Relaxed structures: Fm-3m LiBr(100) on P-4m2 Si3Ge(112) [diamond structure (110)]

6 cells of LiBr(100) on 2 of Si3Ge(112), with [001] along [1-10]; the film is strained by +0.5% and −5.0% in the plane and +1.9% along its normal. The learned potential PET-MAD placed the film on the substrate, for up to three pairs of terminations. DFT then relaxed up to 6 Å on each side of the interface, with the rest of the substrate held and the rest of the film rigid, and the same atoms of each slab alone.

The interface (42 Br, 24 Ge, 8 H, 42 Li and 72 Si atoms), relaxed in r2SCAN+rVV10:
188
Lattice="5.4703 0 0 0 15.5087 0 0 0 56" pbc="T T F"
H 0.528 3.796 6.736
H 3.625 5.804 6.72
H 0.528 11.55 6.736
H 3.625 13.559 6.72
H 3.58 1.839 6.751
H 0.485 7.722 6.763
H 3.58 9.593 6.751
H 0.485 15.477 6.763
Si 1.407 3.798 7.944
Si 1.407 11.552 7.944
Si 2.723 1.865 7.977
Ge 2.717 5.775 7.96
Si 1.353 7.719 7.979
Si 2.723 9.62 7.977
Ge 2.717 13.53 7.96
Si 1.353 15.473 7.979
Si 4.115 1.853 9.864
Ge 0.006 3.818 9.872
Si 4.096 5.774 9.899
Si 5.467 7.686 9.892
Si 4.115 9.607 9.864
Ge 0.006 11.573 9.872
Si 4.096 13.529 9.899
Si 5.467 15.441 9.892
Ge 2.735 1.874 11.816
Si 1.366 3.836 11.839
Si 2.737 5.747 11.82
Si 1.374 7.663 11.796
Ge 2.735 9.629 11.816
Si 1.366 11.59 11.839
Si 2.737 13.502 11.82
Si 1.374 15.418 11.796
Si 4.103 5.724 13.733
Si 4.103 13.478 13.733
Si 4.103 1.885 13.772
Si 0 3.805 13.752
Ge 0 7.682 13.752
Si 4.103 9.64 13.772
Si 0 11.559 13.752
Ge 0 15.436 13.752
Si 2.735 1.875 15.691
Si 1.368 3.794 15.672
Ge 2.735 5.752 15.691
Si 1.368 7.71 15.71
Si 2.735 9.629 15.691
Si 1.368 11.549 15.672
Ge 2.735 13.507 15.691
Si 1.368 15.465 15.71
Si 4.103 1.865 17.61
Ge 0 3.823 17.63
Si 4.103 5.781 17.649
Si 0 7.7 17.63
Si 4.103 9.619 17.61
Ge 0 11.577 17.63
Si 4.103 13.535 17.649
Si 0 15.454 17.63
Si 1.368 7.69 19.549
Si 1.368 15.444 19.549
Ge 2.735 1.893 19.568
Si 1.368 3.851 19.587
Si 2.735 5.77 19.568
Ge 2.735 9.648 19.568
Si 1.368 11.606 19.587
Si 2.735 13.525 19.568
Si 4.103 1.922 21.526
Si 0 3.841 21.507
Si 4.103 5.76 21.488
Ge 0 7.718 21.507
Si 4.103 9.676 21.526
Si 0 11.595 21.507
Si 4.103 13.514 21.488
Ge 0 15.472 21.507
Si 2.735 1.911 23.445
Si 1.368 3.831 23.426
Ge 2.735 5.789 23.445
Si 2.735 9.666 23.445
Si 1.368 11.585 23.426
Ge 2.735 13.543 23.445
Si 1.368 7.746 23.465
Si 1.368 15.501 23.465
Si 4.099 1.894 25.368
Ge 0.014 3.846 25.4
Si 4.111 5.814 25.417
Si 0.005 7.741 25.402
Si 4.11 9.653 25.352
Ge 0.034 11.597 25.414
Si 4.113 13.553 25.407
Si 5.459 15.483 25.373
Ge 2.684 1.887 27.337
Si 2.664 5.823 27.312
Ge 2.745 9.654 27.34
Si 2.688 13.568 27.311
Si 1.286 15.454 27.326
Si 1.364 3.873 27.387
Si 1.303 7.739 27.377
Si 1.38 11.619 27.414
Si 4.469 5.823 28.744
Si 4.557 9.653 28.845
Si 4.496 13.581 28.759
Si 4.47 1.858 28.864
Si 0.069 3.866 29.34
Si 0.144 11.651 29.437
Ge 0.232 7.691 29.606
Ge 0.276 15.461 29.559
Br 3.339 1.968 32.065
Li 0.629 12.296 32.466
Br 3.327 12.351 32.534
Br 3.346 7.136 32.573
Li 0.669 7.172 32.57
Li 0.585 1.968 32.694
Li 3.344 4.533 32.831
Br 0.609 4.56 32.765
Br 0.599 9.742 32.769
Li 3.334 9.75 32.922
Br 0.587 14.897 32.874
Li 3.3 14.931 32.864
Li 0.597 4.594 35.416
Li 3.335 7.149 35.366
Li 0.593 9.743 35.446
Li 3.325 12.333 35.399
Br 0.591 1.995 35.461
Br 3.332 4.531 35.455
Br 0.597 7.151 35.502
Br 3.327 9.74 35.501
Br 0.59 12.319 35.52
Li 0.584 14.881 35.492
Br 3.323 14.95 35.488
Li 3.311 1.987 35.645
Li 0.585 1.99 38.264
Br 3.32 1.99 38.264
Br 0.585 4.575 38.264
Li 3.32 4.575 38.264
Li 0.585 7.16 38.264
Br 3.32 7.16 38.264
Br 0.585 9.744 38.264
Li 3.32 9.744 38.264
Li 0.585 12.329 38.264
Br 3.32 12.329 38.264
Br 0.585 14.914 38.264
Li 3.32 14.914 38.264
Br 0.585 1.99 41.038
Li 3.32 1.99 41.038
Li 0.585 4.575 41.038
Br 3.32 4.575 41.038
Br 0.585 7.16 41.038
Li 3.32 7.16 41.038
Li 0.585 9.744 41.038
Br 3.32 9.744 41.038
Br 0.585 12.329 41.038
Li 3.32 12.329 41.038
Li 0.585 14.914 41.038
Br 3.32 14.914 41.038
Li 0.585 1.99 43.811
Br 3.32 1.99 43.811
Br 0.585 4.575 43.811
Li 3.32 4.575 43.811
Li 0.585 7.16 43.811
Br 3.32 7.16 43.811
Br 0.585 9.744 43.811
Li 3.32 9.744 43.811
Li 0.585 12.329 43.811
Br 3.32 12.329 43.811
Br 0.585 14.914 43.811
Li 3.32 14.914 43.811
Br 0.584 1.99 46.531
Br 3.319 4.575 46.531
Br 0.584 7.16 46.531
Br 3.319 9.745 46.531
Br 0.584 12.329 46.531
Br 3.319 14.914 46.531
Li 3.327 1.992 46.643
Li 0.592 4.577 46.643
Li 3.327 7.162 46.643
Li 0.592 9.747 46.643
Li 3.327 12.331 46.643
Li 0.592 14.916 46.643
Li 0.591 1.991 49.111
Li 3.326 4.576 49.111
Li 0.591 7.161 49.111
Li 3.326 9.746 49.111
Li 0.591 12.331 49.111
Li 3.326 14.915 49.111
Br 3.328 1.99 49.368
Br 0.593 4.574 49.368
Br 3.328 7.159 49.368
Br 0.593 9.744 49.368
Br 3.328 12.329 49.368
Br 0.593 14.914 49.368

The strained slab of Fm-3m LiBr(100) alone (42 Br and 42 Li atoms), relaxed in r2SCAN+rVV10:
84
Lattice="5.4703 0 0 0 15.5087 0 0 0 30.24" pbc="T T F"
Br 3.294 2.024 6.78
Br 0.557 4.609 6.783
Br 3.293 7.193 6.781
Br 0.56 9.779 6.781
Br 3.297 12.365 6.779
Br 0.562 14.951 6.782
Li 0.556 2.025 7.047
Li 3.288 4.609 7.048
Li 0.554 7.197 7.046
Li 3.292 9.781 7.044
Li 0.557 12.364 7.044
Li 3.289 14.954 7.045
Li 3.293 2.026 9.52
Li 0.557 4.612 9.5
Li 3.293 7.198 9.503
Li 0.557 9.782 9.501
Li 3.291 12.365 9.5
Li 0.557 14.951 9.496
Br 0.56 2.025 9.629
Br 3.295 4.611 9.627
Br 0.559 7.196 9.626
Br 3.294 9.78 9.625
Br 0.558 12.364 9.624
Br 3.294 14.947 9.626
Li 0.556 2.025 12.357
Br 3.291 2.025 12.357
Br 0.556 4.61 12.357
Li 3.291 4.61 12.357
Li 0.556 7.195 12.357
Br 3.291 7.195 12.357
Br 0.556 9.78 12.357
Li 3.291 9.78 12.357
Li 0.556 12.364 12.357
Br 3.291 12.364 12.357
Br 0.556 14.949 12.357
Li 3.291 14.949 12.357
Br 0.556 2.025 15.131
Li 3.291 2.025 15.131
Li 0.556 4.61 15.131
Br 3.291 4.61 15.131
Br 0.556 7.195 15.131
Li 3.291 7.195 15.131
Li 0.556 9.78 15.131
Br 3.291 9.78 15.131
Br 0.556 12.364 15.131
Li 3.291 12.364 15.131
Li 0.556 14.949 15.131
Br 3.291 14.949 15.131
Li 0.556 2.025 17.905
Br 3.291 2.025 17.905
Br 0.556 4.61 17.905
Li 3.291 4.61 17.905
Li 0.556 7.195 17.905
Br 3.291 7.195 17.905
Br 0.556 9.78 17.905
Li 3.291 9.78 17.905
Li 0.556 12.364 17.905
Br 3.291 12.364 17.905
Br 0.556 14.949 17.905
Li 3.291 14.949 17.905
Br 0.555 2.025 20.625
Br 3.29 4.61 20.625
Br 0.555 7.195 20.625
Br 3.29 9.78 20.625
Br 0.555 12.365 20.625
Br 3.29 14.949 20.625
Li 3.298 2.027 20.737
Li 0.563 4.612 20.737
Li 3.298 7.197 20.737
Li 0.563 9.782 20.737
Li 3.298 12.367 20.737
Li 0.563 14.951 20.737
Li 0.562 2.027 23.204
Li 3.297 4.612 23.204
Li 0.562 7.196 23.204
Li 3.297 9.781 23.204
Li 0.562 12.366 23.204
Li 3.297 14.951 23.204
Br 3.299 2.025 23.461
Br 0.564 4.61 23.461
Br 3.299 7.194 23.461
Br 0.564 9.779 23.461
Br 3.299 12.364 23.461
Br 0.564 14.949 23.461
